Relaxed structures from a DFT study of AlH2 adsorbed on Al/Ir-terminated IrAl(110)

They can include metastable forms and reference structures, such as a clean host or a free molecule. Learned potentials proposed many of the starting structures, and made any amorphous part.

A slab (Al33H2Ir32), relaxed in rev-vdW-DF2 with the first 32 atoms held:
67
Lattice="10.4141 0 0 -3.4714 9.8185 0 0 0 22.5" pbc="T T F"
Ir 0.868 1.227 6
Al 3.471 1.227 6
Ir 6.075 1.227 6
Al 8.678 1.227 6
Al 0 3.682 6
Ir 2.603 3.682 6
Al 5.207 3.682 6
Ir 7.81 3.682 6
Ir -0.868 6.136 6
Al 1.736 6.136 6
Ir 4.339 6.136 6
Al 6.943 6.136 6
Al -1.736 8.591 6
Ir 0.868 8.591 6
Al 3.471 8.591 6
Ir 6.075 8.591 6
Al 0 0 8.126
Ir 2.603 0 8.126
Al 5.207 0 8.126
Ir 7.81 0 8.126
Ir -0.868 2.455 8.126
Al 1.736 2.455 8.126
Ir 4.339 2.455 8.126
Al 6.943 2.455 8.126
Al -1.736 4.909 8.126
Ir 0.868 4.909 8.126
Al 3.471 4.909 8.126
Ir 6.075 4.909 8.126
Ir -2.603 7.364 8.126
Al 0 7.364 8.126
Ir 2.603 7.364 8.126
Al 5.207 7.364 8.126
Ir 0.875 1.225 10.197
Ir 6.071 1.229 10.199
Ir 2.609 3.677 10.193
Ir 7.808 3.685 10.2
Ir -0.874 6.148 10.217
Ir 4.346 6.133 10.193
Ir 0.855 8.593 10.217
Ir 6.08 8.585 10.197
Al 3.477 1.231 10.259
Al 8.677 1.228 10.273
Al -0.003 3.681 10.259
Al 5.208 3.682 10.28
Al 1.736 6.137 10.276
Al 6.941 6.13 10.258
Al -1.734 8.59 10.313
Al 3.471 8.594 10.259
Ir 2.592 0.016 12.336
Ir 7.79 0.001 12.27
Ir 4.323 2.438 12.274
Ir -0.876 2.474 12.27
Ir 0.874 4.87 12.261
Ir 6.086 4.93 12.275
Ir 2.642 7.371 12.261
Ir 7.792 7.37 12.334
Al 10.376 0.027 12.464
Al 6.937 2.459 12.503
Al -1.726 4.94 12.541
Al 3.477 4.905 12.484
Al 1.71 9.799 12.539
Al 1.72 2.428 12.558
Al 5.227 7.387 12.558
Al 0.095 7.296 12.672
H -0.088 7.422 14.432
Al -1.517 8.434 14.369
H -1.956 8.743 15.861

A slab (Al33H2Ir32), relaxed in rev-vdW-DF2 with the first 32 atoms held:
67
Lattice="10.4141 0 0 -3.4714 9.8185 0 0 0 22.5" pbc="T T F"
Ir 0.868 1.227 6
Al 3.471 1.227 6
Ir 6.075 1.227 6
Al 8.678 1.227 6
Al 0 3.682 6
Ir 2.603 3.682 6
Al 5.207 3.682 6
Ir 7.81 3.682 6
Ir -0.868 6.136 6
Al 1.736 6.136 6
Ir 4.339 6.136 6
Al 6.943 6.136 6
Al -1.736 8.591 6
Ir 0.868 8.591 6
Al 3.471 8.591 6
Ir 6.075 8.591 6
Al 0 0 8.126
Ir 2.603 0 8.126
Al 5.207 0 8.126
Ir 7.81 0 8.126
Ir -0.868 2.455 8.126
Al 1.736 2.455 8.126
Ir 4.339 2.455 8.126
Al 6.943 2.455 8.126
Al -1.736 4.909 8.126
Ir 0.868 4.909 8.126
Al 3.471 4.909 8.126
Ir 6.075 4.909 8.126
Ir -2.603 7.364 8.126
Al 0 7.364 8.126
Ir 2.603 7.364 8.126
Al 5.207 7.364 8.126
Ir 0.894 1.217 10.212
Ir 6.061 1.23 10.198
Al -0.002 3.681 10.248
Ir 2.611 3.67 10.198
Ir 7.804 3.694 10.198
Ir 4.352 6.134 10.198
Ir -0.895 6.151 10.223
Ir 0.844 8.612 10.223
Al 3.47 8.594 10.248
Ir 6.092 8.57 10.212
Al 3.476 1.234 10.298
Al 8.659 1.242 10.271
Al 5.208 3.683 10.276
Al 1.757 6.122 10.271
Al 6.938 6.13 10.297
Al -1.736 8.591 10.312
Al 10.28 0.094 12.313
Ir -0.876 2.51 12.268
Ir 4.348 2.464 12.299
Ir 0.875 4.836 12.269
Ir 6.071 4.901 12.3
Ir 2.674 7.383 12.269
Ir 4.283 9.808 12.267
Al 0.191 7.23 12.35
Ir -2.595 7.406 12.436
Ir -0.904 9.795 12.438
Al 6.953 2.448 12.528
Al 3.463 4.916 12.527
Al 1.743 2.428 12.565
Al -1.741 4.934 12.564
Al 5.233 7.366 12.567
Al 1.71 9.816 12.565
H -1.108 8.133 13.261
Al -2.276 8.98 14.423
H -2.443 9.091 15.991

A slab (Al33H2Ir32), relaxed in rev-vdW-DF2 with the first 32 atoms held:
67
Lattice="10.4141 0 0 -3.4714 9.8185 0 0 0 22.5" pbc="T T F"
Ir 0.868 1.227 6
Al 3.471 1.227 6
Ir 6.075 1.227 6
Al 8.678 1.227 6
Al 0 3.682 6
Ir 2.603 3.682 6
Al 5.207 3.682 6
Ir 7.81 3.682 6
Ir -0.868 6.136 6
Al 1.736 6.136 6
Ir 4.339 6.136 6
Al 6.943 6.136 6
Al -1.736 8.591 6
Ir 0.868 8.591 6
Al 3.471 8.591 6
Ir 6.075 8.591 6
Al 0 0 8.126
Ir 2.603 0 8.126
Al 5.207 0 8.126
Ir 7.81 0 8.126
Ir -0.868 2.455 8.126
Al 1.736 2.455 8.126
Ir 4.339 2.455 8.126
Al 6.943 2.455 8.126
Al -1.736 4.909 8.126
Ir 0.868 4.909 8.126
Al 3.471 4.909 8.126
Ir 6.075 4.909 8.126
Ir -2.603 7.364 8.126
Al 0 7.364 8.126
Ir 2.603 7.364 8.126
Al 5.207 7.364 8.126
Ir 0.866 1.227 10.198
Ir 6.096 1.219 10.209
Ir 2.599 3.686 10.196
Ir 7.811 3.68 10.198
Ir -0.863 6.133 10.197
Ir 4.294 6.166 10.231
Ir 0.911 8.558 10.232
Ir 6.061 8.608 10.209
Al 3.469 1.225 10.274
Al 8.691 1.244 10.27
Al -0.005 3.674 10.267
Al 5.205 3.683 10.262
Al 1.721 6.116 10.29
Al 6.942 6.134 10.274
Al -1.734 8.589 10.262
Al 3.479 8.602 10.299
Ir -0.867 2.456 12.285
Ir 4.337 2.476 12.272
Ir 0.839 4.868 12.283
Ir 6.068 4.883 12.271
Ir -2.582 7.369 12.272
Ir -0.89 9.803 12.271
Al 5.149 0.058 12.422
Al 5.282 7.328 12.422
Ir 4.334 9.81 12.364
Al 1.742 2.43 12.531
Al 6.94 2.443 12.547
Al 3.468 4.885 12.503
Al 8.654 4.907 12.531
Ir 2.583 7.333 12.486
Al -0.021 7.352 12.504
Al 6.933 9.812 12.547
H 2.37 7.031 14.082
Al 3.568 8.728 14.36
H 3.521 8.664 15.942

A slab (Al33H2Ir32), relaxed in rev-vdW-DF2 with the first 32 atoms held:
67
Lattice="10.4141 0 0 -3.4714 9.8185 0 0 0 22.5" pbc="T T F"
Ir 0.868 1.227 6
Al 3.471 1.227 6
Ir 6.075 1.227 6
Al 8.678 1.227 6
Al 0 3.682 6
Ir 2.603 3.682 6
Al 5.207 3.682 6
Ir 7.81 3.682 6
Ir -0.868 6.136 6
Al 1.736 6.136 6
Ir 4.339 6.136 6
Al 6.943 6.136 6
Al -1.736 8.591 6
Ir 0.868 8.591 6
Al 3.471 8.591 6
Ir 6.075 8.591 6
Al 0 0 8.126
Ir 2.603 0 8.126
Al 5.207 0 8.126
Ir 7.81 0 8.126
Ir -0.868 2.455 8.126
Al 1.736 2.455 8.126
Ir 4.339 2.455 8.126
Al 6.943 2.455 8.126
Al -1.736 4.909 8.126
Ir 0.868 4.909 8.126
Al 3.471 4.909 8.126
Ir 6.075 4.909 8.126
Ir -2.603 7.364 8.126
Al 0 7.364 8.126
Ir 2.603 7.364 8.126
Al 5.207 7.364 8.126
Ir 0.889 1.218 10.209
Ir 6.074 1.227 10.198
Ir 2.604 3.68 10.198
Ir 7.806 3.686 10.197
Ir 4.345 6.133 10.196
Ir -0.913 6.166 10.231
Ir 0.854 8.608 10.209
Ir 6.118 8.558 10.232
Al 3.484 1.244 10.27
Al 8.676 1.225 10.274
Al -0.002 3.683 10.262
Al 5.202 3.674 10.267
Al 1.735 6.133 10.274
Al 6.928 6.115 10.29
Al -1.727 8.602 10.299
Al 3.474 8.589 10.262
Ir -0.87 2.475 12.272
Ir 4.341 2.455 12.286
Ir 0.863 4.882 12.272
Ir 6.047 4.868 12.283
Ir 2.625 7.368 12.272
Ir 4.318 9.803 12.272
Al 10.357 0.057 12.423
Al 0.075 7.327 12.421
Ir -0.872 9.81 12.364
Al 1.733 2.443 12.547
Al 6.95 2.43 12.531
Al 3.448 4.907 12.531
Al 8.676 4.884 12.504
Ir 7.79 7.332 12.486
Al 5.186 7.352 12.503
Al 1.727 9.811 12.548
H 7.577 7.026 14.082
Al -1.637 8.723 14.358
H -1.684 8.665 15.94

A slab (Al33H2Ir32), relaxed in rev-vdW-DF2 with the first 32 atoms held:
67
Lattice="10.4141 0 0 -3.4714 9.8185 0 0 0 22.5" pbc="T T F"
Ir 0.868 1.227 6
Al 3.471 1.227 6
Ir 6.075 1.227 6
Al 8.678 1.227 6
Al 0 3.682 6
Ir 2.603 3.682 6
Al 5.207 3.682 6
Ir 7.81 3.682 6
Ir -0.868 6.136 6
Al 1.736 6.136 6
Ir 4.339 6.136 6
Al 6.943 6.136 6
Al -1.736 8.591 6
Ir 0.868 8.591 6
Al 3.471 8.591 6
Ir 6.075 8.591 6
Al 0 0 8.126
Ir 2.603 0 8.126
Al 5.207 0 8.126
Ir 7.81 0 8.126
Ir -0.868 2.455 8.126
Al 1.736 2.455 8.126
Ir 4.339 2.455 8.126
Al 6.943 2.455 8.126
Al -1.736 4.909 8.126
Ir 0.868 4.909 8.126
Al 3.471 4.909 8.126
Ir 6.075 4.909 8.126
Ir -2.603 7.364 8.126
Al 0 7.364 8.126
Ir 2.603 7.364 8.126
Al 5.207 7.364 8.126
Ir 0.854 1.244 10.209
Ir 6.118 1.194 10.231
Ir 2.602 3.681 10.198
Ir 7.831 3.674 10.209
Ir -0.868 6.135 10.198
Ir 4.335 6.14 10.197
Ir 0.873 8.588 10.197
Ir 6.03 8.62 10.231
Al 3.474 1.225 10.262
Al 8.687 1.238 10.298
Al 0.012 3.699 10.27
Al 5.205 3.68 10.274
Al 1.731 6.129 10.267
Al 6.94 6.138 10.262
Al -1.737 8.588 10.274
Al 3.457 8.57 10.29
Ir 2.626 0.005 12.272
Ir 4.317 2.439 12.272
Ir 0.87 4.911 12.286
Ir 6.073 4.931 12.272
Ir 2.575 7.323 12.283
Ir 7.804 7.337 12.272
Ir 9.541 2.446 12.363
Al 6.884 2.513 12.422
Al -3.396 9.782 12.422
Al 1.726 2.449 12.547
Al 3.478 4.885 12.531
Al 8.676 4.898 12.547
Al 5.204 7.34 12.503
Al -0.024 7.362 12.531
Al 1.715 9.807 12.504
Ir 4.318 9.788 12.486
H 4.107 9.483 14.081
Al 8.775 1.363 14.359
H 8.729 1.301 15.941
